Relaxed point defects in MgMoN2 (P63/mmc)

Each is one defect in a periodic cell, named by the atoms that it adds and removes. Nearby atoms may have rearranged, and its site needn't be the most stable one. Unless it was free, the lattice is the bulk crystal's, which may come from another functional.

One interstitial Mo atom (Mg24Mo25N48), loosely relaxed in HSE06:
97
Lattice="8.7278 5.039 0 0 10.078 0 0 0 10.5266" pbc="T T T"
Mg 2.915 5.021 0.029
Mg 5.826 5.045 0.02
Mg 4.423 7.445 0.025
Mg 1.41 7.496 0.026
Mg 7.185 7.553 0.025
Mg 5.801 10.092 0.03
Mg 8.654 10.213 0.03
Mg 7.276 12.604 0.018
Mo 2.389 1.445 0.714
N 1.062 10.516 1.255
N 5.85 3.377 1.379
N 1.464 5.866 1.36
N 4.382 5.861 1.377
N 7.249 5.89 1.36
N 2.909 8.316 1.383
N 5.81 8.412 1.355
N 8.67 8.451 1.364
N 7.258 10.933 1.377
N 4.367 11 1.424
N 8.706 13.367 1.382
N 2.996 3.377 1.451
Mo 5.834 6.727 2.646
Mo 8.724 6.737 2.614
Mo 4.379 9.239 2.647
Mo 7.269 9.25 2.649
Mo 7.287 14.274 2.649
Mo 1.47 4.22 2.653
Mo 4.419 4.227 2.692
Mo 0.007 6.706 2.658
Mo 2.926 6.702 2.654
Mo 1.434 9.17 2.663
Mo 5.863 11.783 2.683
Mo 3.087 1.782 2.909
N 0.004 3.372 3.904
N 1.468 5.888 3.925
N 4.393 5.906 3.934
N 7.293 5.892 3.912
N 0.003 8.382 3.938
N 2.931 8.379 3.924
N 5.835 8.4 3.916
N 1.483 10.933 3.921
N 7.302 10.915 3.934
N 2.929 3.471 4.028
N 4.475 10.872 4.017
N 5.859 13.454 3.957
Mg 0.026 0.016 5.236
Mg 0.021 5.047 5.243
Mg 1.468 7.566 5.247
Mg 4.387 7.572 5.247
Mg 7.291 7.56 5.232
Mg 1.464 2.538 5.264
Mg 2.929 5.076 5.28
Mg 5.84 5.052 5.256
Mg 2.932 10.074 5.263
Mg 5.856 10.072 5.279
Mg 4.398 12.615 5.309
Mg 7.288 12.6 5.263
N 0.007 1.688 6.587
N 2.922 1.687 6.632
N 1.461 4.227 6.591
N 4.387 4.215 6.621
N 7.276 4.203 6.597
N 0.002 6.728 6.599
N 2.928 6.728 6.598
N 5.829 6.722 6.599
N 1.466 9.244 6.592
N 4.386 9.235 6.605
N 7.283 9.25 6.595
N 5.837 11.768 6.625
Mo 2.926 8.388 7.845
Mo 8.723 8.426 7.832
Mo 1.459 0.846 7.886
Mo 2.92 3.385 7.876
Mo 5.821 3.364 7.883
Mo 1.462 5.916 7.86
Mo 4.373 5.887 7.886
Mo 7.269 5.883 7.856
Mo 5.844 8.394 7.869
Mo 4.383 10.92 7.886
Mo 7.279 10.925 7.887
Mo 8.727 13.438 7.856
N 7.247 4.186 9.138
N 1.461 4.328 9.096
N 8.672 6.725 9.107
N 1.432 9.19 9.107
N 4.453 9.189 9.123
N 2.93 1.707 9.178
N 4.37 4.224 9.17
N 0 6.741 9.151
N 2.92 6.734 9.162
N 5.834 6.711 9.153
N 7.295 9.241 9.163
N 5.841 11.753 9.173
Mg 0.97 2.936 10.264
Mg 2.996 9.517 10.322
Mg 8.611 4.986 10.367
Mg 4.533 2.621 10.482

One interstitial Mo atom (Mg24Mo25N48, charge -1, atomic moments summing to 0.9 μB), loosely relaxed in HSE06:
97
Lattice="8.7278 5.039 0 0 10.078 0 0 0 10.5266" pbc="T T T"
Mg 2.916 5.023 0.034
Mg 5.821 5.038 0.031
Mg 4.422 7.449 0.032
Mg 1.412 7.504 0.032
Mg 7.188 7.547 0.033
Mg 5.812 10.086 0.029
Mg 8.66 10.209 0.035
Mg 7.272 12.601 0.029
Mo 2.394 1.458 0.74
N 1.061 10.527 1.274
N 2.989 3.405 1.439
N 1.461 5.872 1.357
N 4.38 5.866 1.375
N 7.242 5.88 1.356
N 2.905 8.313 1.376
N 5.814 8.405 1.353
N 8.667 8.441 1.361
N 4.389 10.946 1.361
N 7.265 10.922 1.368
N 5.844 13.449 1.379
N 8.699 13.365 1.38
Mo 5.831 6.727 2.647
Mo 8.719 6.72 2.618
Mo 4.376 9.233 2.638
Mo 7.272 9.247 2.649
Mo 7.277 14.269 2.65
Mo 1.469 4.225 2.652
Mo 4.397 4.243 2.701
Mo 0.002 6.703 2.656
Mo 2.926 6.702 2.654
Mo 1.429 9.167 2.662
Mo 5.862 11.751 2.682
Mo 3.129 1.832 2.918
N 0.004 3.371 3.905
N 1.464 5.894 3.928
N 4.391 5.918 3.943
N 7.287 5.885 3.917
N 2.933 8.379 3.924
N 5.836 8.401 3.919
N 1.486 10.932 3.919
N 7.306 10.906 3.94
N 8.724 13.418 3.937
N 2.914 3.499 4.04
N 4.47 10.863 4.018
N 5.851 13.454 3.958
Mg 0.027 0.015 5.227
Mg 1.463 2.536 5.248
Mg 0.022 5.044 5.236
Mg 5.837 5.05 5.249
Mg 1.466 7.569 5.24
Mg 4.387 7.577 5.24
Mg 7.292 7.559 5.223
Mg 2.929 10.077 5.247
Mg 4.4 2.542 5.3
Mg 2.927 5.087 5.28
Mg 5.856 10.07 5.271
Mg 7.283 12.599 5.25
N 0.008 1.687 6.587
N 2.924 1.689 6.631
N 1.459 4.228 6.592
N 4.387 4.215 6.621
N 7.278 4.203 6.598
N 0.002 6.729 6.598
N 2.927 6.732 6.6
N 5.829 6.722 6.599
N 1.467 9.245 6.593
N 4.384 9.234 6.604
N 7.283 9.249 6.594
N 5.837 11.769 6.623
Mo 2.926 8.389 7.848
Mo 8.723 8.425 7.832
Mo 1.461 0.848 7.887
Mo 2.918 3.386 7.877
Mo 5.824 3.366 7.883
Mo 1.462 5.917 7.861
Mo 4.373 5.885 7.887
Mo 7.269 5.882 7.857
Mo 0.001 8.4 7.859
Mo 5.845 8.394 7.868
Mo 4.383 10.919 7.886
Mo 7.279 10.926 7.885
N 7.251 4.188 9.141
N 1.458 4.328 9.098
N 8.673 6.723 9.108
N 1.438 9.196 9.113
N 4.452 9.185 9.121
N 2.924 1.708 9.186
N 4.371 4.221 9.17
N 0.001 6.741 9.153
N 2.921 6.734 9.163
N 5.834 6.71 9.155
N 7.297 9.24 9.161
N 5.844 11.756 9.167
Mg 0.977 2.931 10.268
Mg 3.013 9.542 10.339
Mg 8.613 4.987 10.385
Mg 4.535 12.685 10.493

One interstitial Mo atom (Mg24Mo25N48, charge -2), loosely relaxed in HSE06:
97
Lattice="8.7278 5.039 0 0 10.078 0 0 0 10.5266" pbc="T T T"
Mg 2.905 5.019 0.046
Mg 4.462 7.527 0.047
Mg 2.962 10.05 0.033
Mg 5.835 10.113 0.04
Mg 1.458 2.523 0.054
Mg 0.022 5.08 0.051
Mg 4.363 12.582 0.064
Mg 7.33 12.618 0.066
N 6.826 6.208 0.948
N 0.309 8.264 1.2
N 1.466 10.885 1.322
N 0.018 3.372 1.397
N 2.887 3.354 1.369
N 1.472 5.866 1.372
N 4.314 5.856 1.396
N 3.002 8.366 1.353
N 5.814 8.473 1.385
N 4.366 10.903 1.364
N 7.281 10.948 1.373
N 5.768 3.343 1.482
Mo 8.014 4.896 1.522
Mo 0.02 6.741 2.642
Mo 5.803 6.741 2.626
Mo 1.588 9.198 2.626
Mo 2.92 11.739 2.647
Mo 1.442 4.224 2.664
Mo 4.291 4.16 2.694
Mo 2.924 6.706 2.66
Mo 4.387 9.225 2.656
Mo 7.277 9.261 2.65
Mo 5.771 11.722 2.686
Mo 0.174 1.749 2.791
Mo 6.999 4.109 3.119
N 2.845 3.357 3.943
N 1.457 5.896 3.929
N 4.342 5.866 3.949
N 5.834 8.415 3.927
N 4.346 10.866 3.934
N 7.27 10.922 3.935
N 7.264 5.961 4.049
N 0.044 8.369 3.99
N 2.961 8.366 3.954
N 8.716 8.498 3.984
N 1.532 10.925 3.966
N 5.538 13.248 4.093
Mg 2.905 5.037 5.25
Mg 4.39 7.547 5.234
Mg 1.469 7.558 5.241
Mg 2.928 10.044 5.247
Mg 0.018 10.076 5.244
Mg 5.828 10.082 5.247
Mg 1.44 2.547 5.266
Mg 0.002 5.075 5.254
Mg 5.77 5.051 5.304
Mg 7.273 7.59 5.253
Mg 4.261 12.536 5.331
Mg 7.256 12.558 5.293
N 0.021 1.698 6.594
N 1.472 4.211 6.622
N 4.353 4.188 6.638
N 0.014 6.705 6.617
N 2.926 6.708 6.604
N 5.813 6.733 6.601
N 1.49 9.233 6.585
N 4.394 9.245 6.609
N 7.285 9.263 6.62
N 5.824 11.744 6.647
N 2.921 11.756 6.627
N 7.274 14.266 6.605
Mo 1.498 10.931 7.838
Mo 0.018 3.386 7.872
Mo 2.912 3.358 7.912
Mo 1.47 5.877 7.892
Mo 4.369 5.878 7.877
Mo 7.27 5.894 7.854
Mo 0.023 8.379 7.852
Mo 2.956 8.386 7.858
Mo 5.829 8.408 7.877
Mo 4.381 10.917 7.913
Mo 7.286 10.929 7.906
Mo 5.827 13.43 7.897
N 0.032 1.755 9.098
N 5.801 6.736 9.088
N 1.579 9.194 9.08
N 7.286 14.263 9.125
N 1.459 4.205 9.18
N 4.354 4.181 9.179
N 0.023 6.722 9.158
N 2.956 6.706 9.156
N 4.392 9.226 9.17
N 7.294 9.274 9.166
N 2.915 11.749 9.179
N 5.836 11.772 9.2
Mg 0.21 10.121 10.005
Mg 5.708 4.991 10.464
Mg 1.59 7.504 10.48
Mg 7.328 7.702 10.458

One interstitial Mo atom (Mg24Mo25N48, charge +4), loosely relaxed in HSE06:
97
Lattice="8.7278 5.039 0 0 10.078 0 0 0 10.5266" pbc="T T T"
Mg 5.871 5.056 0.009
Mg 1.474 7.512 0.001
Mg 4.46 7.527 0.007
Mg 7.314 7.57 0.041
Mg 3.069 9.767 0.003
Mg 5.789 10.052 0.019
Mg 7.225 12.681 0.012
Mg 8.655 14.967 0.027
Mg 1.216 3.98 0.335
N 2.812 3.227 1.301
N 1.409 5.772 1.329
N 4.387 5.853 1.371
N 7.283 5.858 1.382
N 2.913 8.312 1.382
N 5.821 8.379 1.39
N 1.383 10.773 1.446
N 4.342 10.875 1.361
N 7.197 10.927 1.407
N 5.812 13.43 1.372
N 8.719 13.38 1.383
N 8.614 8.394 1.5
Mo 4.358 4.169 2.621
Mo 2.906 6.666 2.632
Mo 8.704 11.723 2.65
Mo 5.816 6.689 2.652
Mo 8.688 6.685 2.691
Mo 1.442 9.158 2.671
Mo 4.357 9.195 2.65
Mo 7.228 9.225 2.701
Mo 2.894 11.705 2.654
Mo 5.789 11.739 2.653
Mo 7.263 14.248 2.654
Mo 1.417 4.159 2.76
N 2.919 3.316 3.918
N 5.797 3.346 3.909
N 4.359 5.838 3.898
N 7.259 5.846 3.935
N 1.447 5.86 3.926
N 2.912 8.347 3.914
N 5.797 8.367 3.935
N 1.449 10.872 3.94
N 4.348 10.887 3.905
N 7.251 10.917 3.932
N 8.718 13.399 3.922
N 8.699 8.37 3.987
Mg 1.474 2.499 5.294
Mg 0.008 5.04 5.291
Mg 2.937 5.03 5.265
Mg 5.839 5.029 5.271
Mg 1.474 7.545 5.267
Mg 4.388 7.54 5.269
Mg 7.291 7.544 5.303
Mg 0.017 10.068 5.284
Mg 2.932 10.059 5.27
Mg 5.837 10.064 5.275
Mg 4.384 12.587 5.266
Mg 7.286 12.599 5.27
N 1.498 4.215 6.599
N 4.419 4.212 6.61
N 7.315 4.225 6.631
N 0.029 6.747 6.608
N 2.967 6.733 6.606
N 5.88 6.716 6.64
N 1.498 9.246 6.632
N 4.417 9.23 6.618
N 7.322 9.236 6.641
N 2.966 11.756 6.606
N 5.864 11.764 6.612
N 0.047 1.684 6.664
Mo 1.506 5.924 7.846
Mo 0.064 3.39 7.907
Mo 2.975 3.395 7.861
Mo 4.426 5.891 7.883
Mo 7.323 5.89 7.929
Mo 0.042 8.419 7.886
Mo 2.96 8.399 7.883
Mo 5.876 8.397 7.901
Mo 1.518 10.917 7.889
Mo 4.446 10.908 7.871
Mo 7.312 10.933 7.875
Mo 5.867 13.448 7.887
N 1.547 4.324 9.064
N 0.03 6.791 9.13
N 2.963 6.757 9.144
N 3.066 11.754 9.096
N 4.427 4.199 9.158
N 5.879 6.722 9.176
N 1.503 9.222 9.175
N 4.435 9.213 9.155
N 7.316 9.25 9.184
N 5.874 11.755 9.16
N 7.301 14.282 9.169
N 0.168 1.701 9.259
Mg 3.153 5.192 10.416
Mg 8.36 10.447 10.443
Mo 1.802 1.796 10.5
Mg 4.496 12.608 10.523
